Monoclinic SrLaF5 from first principles

SrLaF5 was modelled from SrYF5 (C2/c; itself a constructed crystal) by replacing Y by La.

r2SCAN: meta-GGA DFT (VASP), gave the structure
HSE06: hybrid DFT (VASP), relaxed for itself
PBEsol: plane-wave DFT (VASP), relaxed for itself
PET-MAD-S 1.6: machine-learned potential, relaxed for itself

Computing times, on virtual CPUs of a shared AMD EPYC server
Method | k-points | One run
r2SCAN (VASP) | 7×7×5 | not given
r2SCAN (GPAW) | 7×7×5 | 3 h on 8 CPUs
PBEsol (VASP) | 7×7×5 | not given
HSE06 (VASP) | 3×3×2 | not given
PET-MAD-S 1.6 | n/a | under 1 s on 1 CPU
One run is the wall time to compute the 14-atom cell from scratch, at fixed geometry with those k-points, plus any analysis of its bands, orbitals and charges, which differs between methods. Semilocal runs correct the energies, forces and stresses of HSE06 (VASP) for a coarse k-mesh, and a single run's time leaves them out.

A machine-learned potential finds that this structure, once disturbed, distorts and gains at least 22 meV per atom. The HSE06 k-mesh is coarse, which can put its gap about 0.1 eV off.

The crystal is monoclinic (C2/c). Its primitive cell in POSCAR format:
SrLaF5
1.0
2.1972 -8.1464 0.0115
2.1972 8.1464 0.0115
-0.3037 0 5.8791
F Sr La
10 2 2
Direct
0.1336 0.8664 0.75
0.8664 0.1336 0.25
0.7002 0.3126 0.4923
0.2998 0.6874 0.5077
0.6874 0.2998 0.0077
0.3126 0.7002 0.9923
0.7888 0.7009 0.1114
0.2112 0.2991 0.8886
0.2991 0.2112 0.3886
0.7009 0.7888 0.6114
0.8183 0.1817 0.75
0.1817 0.8183 0.25
0.5776 0.4224 0.75
0.4224 0.5776 0.25

La has 8 F at 2.38 to 2.43 Å.

Property | r2SCAN | HSE06 | PBEsol | PET-MAD-S 1.6
Band gap (eV) | 7.58 | 9.13 | 6.91 | n/a
Formation energy (eV/atom) | −4.362 | −4.206 | −4.041 | −4.358
Volume per atom (Å³) | 15.04 | 15.33 | 14.84 | 14.97
Harmonic-mean hole mass (m_e) | 2.53 | n/a | n/a | n/a

In r2SCAN the gap is nearly direct; the valence edge is mainly F p; the conduction edge is mainly La f.

At 0 K, PET-MAD-S 1.6 finds it unstable, with imaginary vibration at the zone centre (down to 58i cm⁻¹).